Relaxed point defects in KHoO2 (R-3m)

Each is one defect in a periodic cell, named by the atoms that it adds and removes. Nearby atoms may have rearranged, and its site needn't be the most stable one. Unless it was free, the lattice is the bulk crystal's, which may come from another functional.

Tc in place of one Ho atom (Ho15K16O32Tc, charge -2), relaxed in HSE06:
64
Lattice="6.8589 -3.96 -6.1884 0 7.92 -6.1884 6.8589 3.96 6.1884" pbc="T T T"
O 6.858 1.974 -10.438
O 5.141 4.948 -10.437
O 8.575 4.948 -10.436
O 6.858 3.958 -8.18
K 6.858 2.061 -6.111
K 5.214 4.906 -6.111
K 8.501 4.906 -6.111
O 6.858 0.007 -4.251
O 5.048 2.913 -4.31
O 8.667 2.913 -4.31
O 3.436 5.932 -4.25
O 10.279 5.933 -4.251
O 6.857 6.047 -4.312
O 3.414 -0.003 -4.221
O 10.301 -0.003 -4.222
O 1.706 2.954 -4.221
O 12.01 2.953 -4.221
O 5.149 8.92 -4.222
O 8.565 8.92 -4.221
Ho 6.857 -1.964 -3.095
Ho 1.728 0.994 -3.099
Ho 11.987 0.994 -3.098
Ho 5.194 1.073 -3.097
Ho 8.522 1.071 -3.097
Ho 3.525 3.958 -3.098
Tc 6.857 3.958 -3.097
Ho 10.189 3.96 -3.098
Ho 5.191 6.84 -3.098
Ho 8.524 6.84 -3.098
Ho 1.728 6.917 -3.095
Ho 11.986 6.917 -3.094
Ho 6.857 9.88 -3.1
O 5.149 -1.005 -1.973
O 8.567 -1.005 -1.973
O 1.705 4.958 -1.972
O 12.01 4.958 -1.972
O 3.413 7.919 -1.973
O 10.302 7.919 -1.974
O 6.858 1.87 -1.883
O 3.437 1.983 -1.946
O 10.278 1.983 -1.946
O 5.049 5.001 -1.883
O 8.666 5.001 -1.883
O 6.857 7.907 -1.947
K 5.213 3.008 -0.083
K 8.501 3.008 -0.083
K 6.857 5.854 -0.083
K 3.47 -0.003 -0.003
K 6.857 -0.002 -0.004
K 10.245 -0.002 -0.003
K 1.734 3.003 -0.003
K 11.98 3.003 -0.003
K 3.428 5.937 -0.004
K 10.287 5.937 -0.004
K 5.122 8.869 -0.002
K 8.593 8.869 -0.003
O 6.857 3.957 1.983
Ho 3.429 1.977 3.09
Ho 10.287 1.977 3.09
Ho 6.857 7.918 3.09
O 5.139 2.965 4.244
O 8.575 2.965 4.243
O 6.857 5.941 4.243
K 6.857 3.957 6.184
